Relaxed structures from a DFT study of Cl at the Σ3 (112)[1-10] symmetric tilt grain boundary in fcc Cu

They can include metastable forms and reference structures, such as a clean host or a free molecule. Learned potentials proposed many of the starting structures, and made any amorphous part.

A slab (ClCu232), relaxed in r2SCAN with the first 20 atoms held:
233
Lattice="5.0567 6.1932 0 -5.0567 6.1932 0 0 0 54.39" pbc="T T F"
Cu -2.526 3.67 26.237
Cu 0.003 3.67 26.237
Cu 2.531 3.67 26.237
Cu 0.003 9.863 26.237
Cu -3.79 5.796 26.675
Cu -1.262 5.796 26.675
Cu 1.267 5.796 26.675
Cu 3.795 5.796 26.675
Cu -1.262 1.969 27.656
Cu 1.267 1.969 27.656
Cu -1.262 8.162 27.656
Cu 1.267 8.162 27.656
Cu 0.003 0.103 28.703
Cu -1.262 4.193 28.675
Cu 1.267 4.193 28.675
Cu -2.526 6.297 28.703
Cu 0.003 6.297 28.703
Cu 2.531 6.297 28.703
Cu -1.262 10.386 28.675
Cu 1.267 10.386 28.675
Cu -1.276 3.773 6.472
Cu 1.252 3.773 6.472
Cu -1.276 9.967 6.472
Cu 1.252 9.967 6.472
Cu -2.541 5.8 7.1
Cu -0.012 5.8 7.1
Cu 2.516 5.8 7.1
Cu -0.012 11.993 7.1
Cu -1.277 1.65 7.756
Cu 1.251 1.651 7.756
Cu -1.277 7.844 7.756
Cu 1.251 7.844 7.756
Cu -2.541 3.702 8.555
Cu -0.013 3.702 8.555
Cu 2.516 3.702 8.555
Cu -0.013 9.895 8.555
Cu -3.805 5.802 9.268
Cu -1.277 5.802 9.268
Cu 1.252 5.802 9.268
Cu 3.78 5.802 9.268
Cu -0.012 1.666 9.986
Cu -2.54 7.859 9.986
Cu -0.012 7.859 9.986
Cu 2.517 7.859 9.986
Cu -1.275 3.735 10.725
Cu 1.253 3.735 10.725
Cu -1.275 9.928 10.725
Cu 1.253 9.928 10.725
Cu -2.538 5.799 11.455
Cu -0.009 5.799 11.455
Cu 2.519 5.799 11.455
Cu -0.009 11.992 11.455
Cu -1.273 1.669 12.18
Cu 1.255 1.669 12.18
Cu -1.273 7.862 12.18
Cu 1.255 7.862 12.18
Cu -2.537 3.732 12.914
Cu -0.009 3.732 12.914
Cu 2.519 3.732 12.914
Cu -0.009 9.925 12.914
Cu -3.801 5.797 13.646
Cu -1.272 5.797 13.646
Cu 1.256 5.797 13.646
Cu 3.784 5.797 13.646
Cu -0.007 1.666 14.372
Cu -2.535 7.86 14.372
Cu -0.007 7.86 14.372
Cu 2.521 7.86 14.372
Cu -1.27 3.729 15.103
Cu 1.258 3.729 15.103
Cu -1.27 9.922 15.103
Cu 1.258 9.922 15.103
Cu -2.534 5.792 15.834
Cu -0.005 5.792 15.834
Cu 2.523 5.792 15.834
Cu -0.005 11.985 15.834
Cu -1.269 1.663 16.561
Cu 1.259 1.663 16.561
Cu -1.269 7.856 16.561
Cu 1.259 7.856 16.561
Cu -2.533 3.726 17.297
Cu -0.005 3.726 17.297
Cu 2.524 3.726 17.297
Cu -0.004 9.919 17.297
Cu -3.796 5.787 18.024
Cu -1.268 5.787 18.024
Cu 1.261 5.787 18.024
Cu 3.789 5.787 18.024
Cu -0.002 1.659 18.746
Cu -2.531 7.852 18.746
Cu -0.002 7.852 18.746
Cu 2.526 7.852 18.746
Cu -1.266 3.722 19.495
Cu 1.262 3.722 19.495
Cu -1.266 9.915 19.496
Cu 1.262 9.915 19.496
Cu -2.53 5.783 20.211
Cu -0.001 5.783 20.211
Cu 2.527 5.783 20.211
Cu -0.001 11.976 20.211
Cu -1.265 1.655 20.929
Cu 1.264 1.655 20.929
Cu -1.265 7.849 20.929
Cu 1.264 7.849 20.929
Cu -2.528 3.717 21.702
Cu 0 3.717 21.702
Cu 2.528 3.717 21.702
Cu 0 9.91 21.703
Cu -3.792 5.774 22.392
Cu -1.263 5.774 22.392
Cu 1.265 5.774 22.392
Cu 3.793 5.774 22.392
Cu 0.002 1.652 23.105
Cu -2.527 7.845 23.105
Cu 0.002 7.845 23.105
Cu 2.53 7.845 23.105
Cu -1.262 3.711 23.931
Cu 1.266 3.711 23.931
Cu -1.262 9.904 23.931
Cu 1.266 9.904 23.931
Cu -2.526 5.763 24.555
Cu 0.003 5.763 24.555
Cu 2.531 5.763 24.555
Cu 0.003 11.956 24.556
Cu -1.26 1.648 25.266
Cu 1.268 1.648 25.266
Cu -1.26 7.841 25.266
Cu 1.268 7.841 25.266
Cu 0.004 2.363 29.82
Cu -2.525 8.556 29.819
Cu 0.004 8.557 29.819
Cu 2.532 8.557 29.819
Cu -3.789 6.605 30.742
Cu -1.26 6.605 30.742
Cu 1.268 6.605 30.742
Cu 3.796 6.605 30.742
Cu -2.523 4.521 31.042
Cu 0.005 4.521 31.043
Cu 2.533 4.521 31.042
Cu 0.005 10.714 31.042
Cu -1.26 2.552 32.006
Cu 1.269 2.552 32.006
Cu -1.26 8.745 32.006
Cu 1.269 8.745 32.006
Cu 0.003 0.496 32.82
Cu -2.525 6.689 32.82
Cu 0.003 6.689 32.82
Cu 2.532 6.689 32.82
Cu -1.262 4.626 33.36
Cu 1.266 4.626 33.36
Cu -1.262 10.819 33.359
Cu 1.266 10.819 33.358
Cu 0.002 2.589 34.194
Cu -2.526 8.782 34.195
Cu 0.002 8.782 34.194
Cu 2.53 8.782 34.195
Cu -3.791 6.71 34.951
Cu -1.263 6.71 34.95
Cu 1.266 6.71 34.95
Cu 3.793 6.71 34.951
Cu -2.529 4.649 35.604
Cu 0 4.649 35.604
Cu 2.529 4.649 35.604
Cu 0 10.843 35.603
Cu -1.265 2.594 36.38
Cu 1.263 2.595 36.38
Cu -1.264 8.788 36.382
Cu 1.262 8.787 36.382
Cu -0.002 0.527 37.117
Cu -2.53 6.72 37.118
Cu -0.003 6.72 37.116
Cu 2.525 6.72 37.118
Cu -3.796 4.659 37.816
Cu -1.268 4.659 37.816
Cu 1.261 4.659 37.816
Cu 3.789 4.66 37.817
Cu -0.003 2.599 38.566
Cu -2.532 8.792 38.567
Cu -0.004 8.791 38.571
Cu 2.526 8.792 38.566
Cu -3.797 6.727 39.299
Cu -1.267 6.727 39.3
Cu 1.258 6.728 39.3
Cu 3.788 6.727 39.3
Cu -2.534 4.665 40.016
Cu -0.006 4.665 40.013
Cu 2.523 4.666 40.015
Cu -0.006 10.858 40.016
Cu -1.27 2.604 40.753
Cu 1.257 2.604 40.753
Cu -1.273 8.796 40.754
Cu 1.26 8.796 40.754
Cu -0.007 0.538 41.486
Cu -2.535 6.731 41.483
Cu -0.007 6.731 41.492
Cu 2.52 6.731 41.483
Cu -3.8 4.669 42.213
Cu -1.27 4.67 42.209
Cu 1.255 4.671 42.209
Cu 3.785 4.67 42.213
Cu -0.008 2.606 42.943
Cu -2.54 8.8 42.944
Cu -0.008 8.799 42.935
Cu 2.523 8.8 42.944
Cu -3.802 6.736 43.675
Cu -1.282 6.736 43.682
Cu 1.263 6.736 43.682
Cu 3.784 6.736 43.675
Cu -2.532 4.672 44.402
Cu -0.01 4.668 44.404
Cu 2.512 4.671 44.402
Cu -0.01 10.867 44.403
Cu -1.275 2.607 45.128
Cu 1.253 2.607 45.128
Cu -1.273 8.802 45.114
Cu 1.251 8.802 45.114
Cu -0.012 6.703 45.831
Cu -0.012 0.513 45.874
Cu -2.569 6.707 45.879
Cu 2.546 6.707 45.879
Cu 3.777 4.648 46.608
Cu -1.278 4.659 46.638
Cu 1.255 4.659 46.638
Cu 1.257 10.841 46.607
Cu -0.011 2.609 47.261
Cu -2.535 8.8 47.273
Cu -0.011 8.812 47.279
Cu 2.513 8.8 47.273
Cu -1.25 6.783 47.922
Cu 1.227 6.783 47.922
Cu -3.747 6.745 48.029
Cu 3.724 6.745 48.029
Cl -0.011 0.418 49.823

A slab (ClCu232), relaxed in r2SCAN with the first 20 atoms held:
233
Lattice="5.0567 6.1932 0 -5.0567 6.1932 0 0 0 54.39" pbc="T T F"
Cu -2.526 3.67 26.237
Cu 0.003 3.67 26.237
Cu 2.531 3.67 26.237
Cu 0.003 9.863 26.237
Cu -3.79 5.796 26.675
Cu -1.262 5.796 26.675
Cu 1.267 5.796 26.675
Cu 3.795 5.796 26.675
Cu -1.262 1.969 27.656
Cu 1.267 1.969 27.656
Cu -1.262 8.162 27.656
Cu 1.267 8.162 27.656
Cu 0.003 0.103 28.703
Cu -1.262 4.193 28.675
Cu 1.267 4.193 28.675
Cu -2.526 6.297 28.703
Cu 0.003 6.297 28.703
Cu 2.531 6.297 28.703
Cu -1.262 10.386 28.675
Cu 1.267 10.386 28.675
Cl -0.012 9.794 4.576
Cu -1.332 9.935 6.372
Cu 1.309 9.935 6.371
Cu -1.249 3.78 6.477
Cu 1.227 3.78 6.478
Cu -2.535 5.797 7.126
Cu -0.011 5.81 7.119
Cu 2.513 5.797 7.126
Cu -0.011 11.993 7.138
Cu -1.277 1.656 7.761
Cu 1.255 1.656 7.762
Cu -1.279 7.838 7.792
Cu 1.257 7.838 7.792
Cu -2.569 3.705 8.521
Cu 2.546 3.705 8.521
Cu -0.011 9.897 8.527
Cu -0.012 3.701 8.568
Cu -3.804 5.798 9.271
Cu -1.273 5.8 9.285
Cu 1.251 5.8 9.285
Cu 3.782 5.798 9.271
Cu -0.01 1.666 9.994
Cu -2.545 7.863 9.997
Cu -0.01 7.865 9.996
Cu 2.525 7.863 9.996
Cu -1.281 3.734 10.718
Cu 1.263 3.734 10.717
Cu -1.273 9.928 10.725
Cu 1.255 9.928 10.725
Cu -2.539 5.797 11.455
Cu -0.008 5.796 11.463
Cu 2.524 5.798 11.455
Cu -0.008 11.99 11.455
Cu -1.269 1.669 12.187
Cu 1.255 1.669 12.187
Cu -1.272 7.861 12.183
Cu 1.257 7.861 12.183
Cu -2.535 3.731 12.917
Cu -0.007 3.73 12.909
Cu 2.52 3.731 12.917
Cu -0.007 9.924 12.914
Cu -3.8 5.795 13.647
Cu -1.273 5.795 13.646
Cu 1.26 5.795 13.646
Cu 3.786 5.795 13.647
Cu -0.006 1.665 14.377
Cu -2.534 7.859 14.375
Cu -0.006 7.858 14.375
Cu 2.523 7.859 14.375
Cu -1.267 3.728 15.104
Cu 1.258 3.728 15.104
Cu -1.269 9.921 15.104
Cu 1.26 9.921 15.104
Cu -2.533 5.791 15.835
Cu -0.004 5.79 15.831
Cu 2.525 5.791 15.835
Cu -0.004 11.984 15.835
Cu -1.268 1.661 16.563
Cu 1.261 1.661 16.563
Cu -1.268 7.855 16.562
Cu 1.261 7.855 16.562
Cu -2.531 3.724 17.297
Cu -0.003 3.725 17.3
Cu 2.524 3.724 17.297
Cu -0.003 9.918 17.298
Cu -3.795 5.786 18.025
Cu -1.266 5.786 18.023
Cu 1.261 5.786 18.023
Cu 3.79 5.786 18.025
Cu -0.001 1.658 18.747
Cu -2.529 7.851 18.747
Cu -0.001 7.851 18.747
Cu 2.527 7.851 18.747
Cu -1.265 3.721 19.497
Cu 1.264 3.721 19.497
Cu -1.265 9.914 19.495
Cu 1.264 9.914 19.495
Cu -2.529 5.782 20.211
Cu 0 5.782 20.212
Cu 2.528 5.782 20.211
Cu 0 11.975 20.212
Cu -1.264 1.654 20.929
Cu 1.264 1.655 20.929
Cu -1.264 7.848 20.929
Cu 1.264 7.848 20.929
Cu -2.528 3.716 21.703
Cu 0.001 3.716 21.703
Cu 2.529 3.716 21.703
Cu 0.001 9.909 21.702
Cu -3.791 5.773 22.392
Cu -1.263 5.773 22.392
Cu 1.266 5.773 22.392
Cu 3.794 5.773 22.392
Cu 0.002 1.651 23.105
Cu -2.526 7.845 23.105
Cu 0.002 7.845 23.104
Cu 2.531 7.845 23.104
Cu -1.262 3.711 23.931
Cu 1.266 3.711 23.931
Cu -1.262 9.904 23.931
Cu 1.267 9.904 23.931
Cu -2.525 5.762 24.556
Cu 0.003 5.762 24.556
Cu 2.531 5.762 24.556
Cu 0.003 11.955 24.556
Cu -1.26 1.648 25.266
Cu 1.268 1.648 25.266
Cu -1.26 7.841 25.266
Cu 1.268 7.841 25.266
Cu 0.004 2.363 29.819
Cu -2.525 8.556 29.82
Cu 0.004 8.556 29.819
Cu 2.532 8.556 29.82
Cu -3.789 6.604 30.742
Cu -1.26 6.604 30.742
Cu 1.268 6.604 30.742
Cu 3.797 6.604 30.742
Cu -2.523 4.52 31.043
Cu 0.005 4.52 31.043
Cu 2.534 4.52 31.043
Cu 0.005 10.713 31.043
Cu -1.259 2.549 32.006
Cu 1.269 2.549 32.006
Cu -1.259 8.743 32.006
Cu 1.269 8.743 32.006
Cu 0.004 0.493 32.819
Cu -2.525 6.686 32.82
Cu 0.004 6.686 32.819
Cu 2.532 6.686 32.82
Cu -1.261 4.623 33.36
Cu 1.267 4.623 33.36
Cu -1.261 10.816 33.36
Cu 1.267 10.816 33.36
Cu 0.003 2.585 34.194
Cu -2.526 8.778 34.194
Cu 0.003 8.778 34.194
Cu 2.531 8.778 34.194
Cu -3.791 6.707 34.95
Cu -1.262 6.707 34.95
Cu 1.266 6.707 34.95
Cu 3.794 6.707 34.95
Cu -2.528 4.646 35.604
Cu 0.001 4.646 35.603
Cu 2.529 4.646 35.604
Cu 0 10.839 35.604
Cu -1.264 2.591 36.38
Cu 1.264 2.591 36.38
Cu -1.264 8.784 36.38
Cu 1.264 8.784 36.38
Cu -0.001 0.522 37.117
Cu -2.53 6.716 37.117
Cu -0.001 6.716 37.117
Cu 2.527 6.716 37.117
Cu -3.795 4.655 37.816
Cu -1.267 4.655 37.816
Cu 1.262 4.655 37.816
Cu 3.79 4.655 37.816
Cu -0.002 2.594 38.566
Cu -2.531 8.787 38.566
Cu -0.002 8.787 38.566
Cu 2.526 8.787 38.566
Cu -3.796 6.722 39.298
Cu -1.267 6.722 39.298
Cu 1.261 6.722 39.298
Cu 3.789 6.722 39.298
Cu -2.533 4.66 40.015
Cu -0.005 4.66 40.015
Cu 2.524 4.66 40.015
Cu -0.005 10.853 40.015
Cu -1.27 2.599 40.751
Cu 1.259 2.599 40.751
Cu -1.27 8.792 40.751
Cu 1.259 8.792 40.751
Cu -0.006 0.533 41.483
Cu -2.534 6.726 41.483
Cu -0.006 6.726 41.483
Cu 2.522 6.726 41.483
Cu -3.799 4.664 42.212
Cu -1.271 4.664 42.212
Cu 1.258 4.664 42.212
Cu 3.786 4.664 42.212
Cu -0.007 2.602 42.939
Cu -2.535 8.795 42.94
Cu -0.007 8.795 42.939
Cu 2.522 8.795 42.94
Cu -3.8 6.73 43.67
Cu -1.272 6.73 43.67
Cu 1.256 6.73 43.67
Cu 3.785 6.73 43.67
Cu -2.537 4.662 44.407
Cu -0.009 4.662 44.407
Cu 2.519 4.662 44.407
Cu -0.009 10.855 44.407
Cu -1.274 2.605 45.125
Cu 1.254 2.606 45.125
Cu -1.274 8.799 45.125
Cu 1.254 8.799 45.125
Cu -0.01 0.505 45.839
Cu -2.538 6.699 45.839
Cu -0.01 6.699 45.839
Cu 2.518 6.699 45.839
Cu -1.274 4.647 46.638
Cu 1.254 4.647 46.638
Cu 3.782 4.647 46.638
Cu 1.254 10.841 46.638
Cu -0.01 2.604 47.293
Cu -2.538 8.797 47.293
Cu -0.01 8.797 47.293
Cu 2.519 8.797 47.293
Cu -3.802 6.771 47.922
Cu -1.274 6.771 47.922
Cu 1.255 6.771 47.922
Cu 3.783 6.771 47.922

A slab (ClCu232), relaxed in r2SCAN with the first 20 atoms held:
233
Lattice="5.0567 6.1932 0 -5.0567 6.1932 0 0 0 54.39" pbc="T T F"
Cu -2.526 3.67 26.237
Cu 0.003 3.67 26.237
Cu 2.531 3.67 26.237
Cu 0.003 9.863 26.237
Cu -3.79 5.796 26.675
Cu -1.262 5.796 26.675
Cu 1.267 5.796 26.675
Cu 3.795 5.796 26.675
Cu -1.262 1.969 27.656
Cu 1.267 1.969 27.656
Cu -1.262 8.162 27.656
Cu 1.267 8.162 27.656
Cu 0.003 0.103 28.703
Cu -1.262 4.193 28.675
Cu 1.267 4.193 28.675
Cu -2.526 6.297 28.703
Cu 0.003 6.297 28.703
Cu 2.531 6.297 28.703
Cu -1.262 10.386 28.675
Cu 1.267 10.386 28.675
Cl -3.811 5.489 5.014
Cu 1.252 9.865 6.418
Cu -1.228 3.736 6.49
Cu 1.251 3.777 6.483
Cu -1.325 9.929 6.49
Cu -2.507 5.822 7.042
Cu -0.047 12.016 7.042
Cu 0.001 5.804 7.11
Cu 2.501 5.804 7.11
Cu -1.289 1.656 7.778
Cu 1.251 1.671 7.798
Cu -1.267 7.849 7.778
Cu 1.251 7.856 7.767
Cu -2.552 3.709 8.545
Cu -0.003 9.902 8.545
Cu -0.016 3.713 8.572
Cu 2.518 3.713 8.572
Cu -3.806 5.8 9.235
Cu -1.298 5.805 9.236
Cu 3.8 5.805 9.237
Cu 1.251 5.816 9.283
Cu -0.014 1.667 9.997
Cu -2.539 7.86 9.996
Cu -0.013 7.861 10.004
Cu 2.517 7.861 10.004
Cu -1.279 3.738 10.726
Cu 1.253 3.74 10.729
Cu -1.271 9.931 10.726
Cu 1.253 9.931 10.729
Cu -2.541 5.8 11.448
Cu -0.02 5.798 11.448
Cu 2.529 5.798 11.448
Cu -0.007 11.994 11.447
Cu -1.272 1.67 12.186
Cu 1.255 1.669 12.183
Cu -1.275 7.863 12.186
Cu 1.255 7.861 12.188
Cu -2.537 3.733 12.914
Cu -0.009 3.732 12.917
Cu 2.519 3.732 12.917
Cu -0.01 9.927 12.914
Cu -3.801 5.797 13.643
Cu -1.275 5.797 13.646
Cu 1.256 5.796 13.636
Cu 3.786 5.797 13.646
Cu -0.006 1.666 14.375
Cu -2.537 7.859 14.375
Cu -0.008 7.859 14.375
Cu 2.522 7.859 14.375
Cu -1.271 3.729 15.105
Cu 1.258 3.73 15.106
Cu -1.27 9.923 15.105
Cu 1.258 9.921 15.103
Cu -2.535 5.791 15.836
Cu -0.005 5.791 15.831
Cu 2.522 5.791 15.831
Cu -0.004 11.984 15.835
Cu -1.269 1.662 16.562
Cu 1.259 1.662 16.563
Cu -1.27 7.856 16.561
Cu 1.259 7.855 16.562
Cu -2.533 3.725 17.298
Cu -0.005 3.725 17.299
Cu 2.524 3.725 17.299
Cu -0.004 9.918 17.298
Cu -3.796 5.786 18.026
Cu -1.267 5.787 18.022
Cu 1.261 5.787 18.022
Cu 3.788 5.787 18.022
Cu -0.003 1.658 18.747
Cu -2.531 7.851 18.747
Cu -0.003 7.851 18.746
Cu 2.526 7.851 18.746
Cu -1.267 3.721 19.496
Cu 1.262 3.721 19.497
Cu -1.266 9.914 19.496
Cu 1.262 9.914 19.497
Cu -2.529 5.782 20.211
Cu -0.001 5.782 20.211
Cu 2.527 5.782 20.211
Cu -0.002 11.975 20.211
Cu -1.265 1.655 20.93
Cu 1.263 1.655 20.929
Cu -1.265 7.848 20.93
Cu 1.263 7.848 20.929
Cu -2.529 3.717 21.703
Cu 0 3.716 21.703
Cu 2.529 3.716 21.703
Cu 0 9.91 21.704
Cu -3.792 5.774 22.391
Cu -1.264 5.774 22.392
Cu 1.265 5.774 22.392
Cu 3.793 5.774 22.392
Cu 0.002 1.652 23.105
Cu -2.527 7.845 23.105
Cu 0.001 7.845 23.105
Cu 2.53 7.845 23.104
Cu -1.262 3.711 23.932
Cu 1.266 3.711 23.931
Cu -1.262 9.904 23.932
Cu 1.266 9.904 23.932
Cu -2.526 5.763 24.555
Cu 0.003 5.763 24.556
Cu 2.531 5.763 24.555
Cu 0.003 11.956 24.556
Cu -1.261 1.648 25.266
Cu 1.268 1.648 25.267
Cu -1.261 7.841 25.266
Cu 1.268 7.841 25.265
Cu 0.004 2.363 29.82
Cu -2.525 8.556 29.82
Cu 0.004 8.556 29.82
Cu 2.532 8.556 29.82
Cu -3.789 6.604 30.742
Cu -1.26 6.604 30.742
Cu 1.268 6.604 30.742
Cu 3.796 6.604 30.742
Cu -2.523 4.52 31.044
Cu 0.005 4.52 31.044
Cu 2.533 4.52 31.044
Cu 0.005 10.713 31.044
Cu -1.259 2.549 32.007
Cu 1.269 2.549 32.007
Cu -1.259 8.742 32.007
Cu 1.269 8.742 32.007
Cu 0.004 0.492 32.82
Cu -2.525 6.686 32.82
Cu 0.004 6.686 32.82
Cu 2.532 6.686 32.82
Cu -1.262 4.622 33.362
Cu 1.267 4.622 33.361
Cu -1.262 10.815 33.361
Cu 1.267 10.816 33.362
Cu 0.003 2.584 34.196
Cu -2.526 8.777 34.196
Cu 0.003 8.777 34.196
Cu 2.531 8.777 34.196
Cu -3.791 6.706 34.952
Cu -1.262 6.706 34.952
Cu 1.266 6.706 34.952
Cu 3.794 6.706 34.952
Cu -2.528 4.645 35.606
Cu 0 4.645 35.605
Cu 2.529 4.645 35.605
Cu 0 10.838 35.606
Cu -1.264 2.59 36.382
Cu 1.264 2.59 36.382
Cu -1.264 8.783 36.382
Cu 1.264 8.783 36.382
Cu -0.002 0.521 37.119
Cu -2.53 6.715 37.119
Cu -0.002 6.715 37.119
Cu 2.527 6.715 37.119
Cu -3.795 4.654 37.818
Cu -1.267 4.654 37.819
Cu 1.262 4.654 37.818
Cu 3.79 4.654 37.819
Cu -0.003 2.593 38.568
Cu -2.531 8.786 38.568
Cu -0.002 8.786 38.568
Cu 2.526 8.786 38.568
Cu -3.796 6.721 39.301
Cu -1.268 6.721 39.301
Cu 1.261 6.721 39.301
Cu 3.789 6.721 39.301
Cu -2.533 4.659 40.018
Cu -0.005 4.659 40.019
Cu 2.524 4.659 40.019
Cu -0.005 10.852 40.019
Cu -1.27 2.598 40.754
Cu 1.258 2.598 40.754
Cu -1.27 8.791 40.754
Cu 1.258 8.791 40.754
Cu -0.007 0.532 41.486
Cu -2.535 6.725 41.486
Cu -0.006 6.725 41.486
Cu 2.522 6.725 41.486
Cu -3.799 4.663 42.216
Cu -1.271 4.663 42.216
Cu 1.257 4.663 42.216
Cu 3.786 4.663 42.216
Cu -0.007 2.6 42.943
Cu -2.535 8.794 42.943
Cu -0.007 8.794 42.943
Cu 2.521 8.794 42.943
Cu -3.801 6.729 43.674
Cu -1.273 6.729 43.674
Cu 1.256 6.729 43.674
Cu 3.784 6.729 43.674
Cu -2.538 4.66 44.411
Cu -0.01 4.66 44.411
Cu 2.519 4.66 44.411
Cu -0.01 10.853 44.411
Cu -1.275 2.604 45.13
Cu 1.254 2.604 45.13
Cu -1.274 8.797 45.13
Cu 1.254 8.797 45.13
Cu -0.011 0.504 45.843
Cu -2.539 6.697 45.843
Cu -0.011 6.697 45.843
Cu 2.518 6.697 45.843
Cu -1.275 4.646 46.643
Cu 1.253 4.646 46.643
Cu 3.782 4.646 46.643
Cu 1.253 10.839 46.643
Cu -0.01 2.602 47.298
Cu -2.538 8.796 47.298
Cu -0.01 8.796 47.298
Cu 2.518 8.796 47.298
Cu -3.803 6.769 47.927
Cu -1.274 6.769 47.927
Cu 1.254 6.769 47.927
Cu 3.783 6.769 47.927
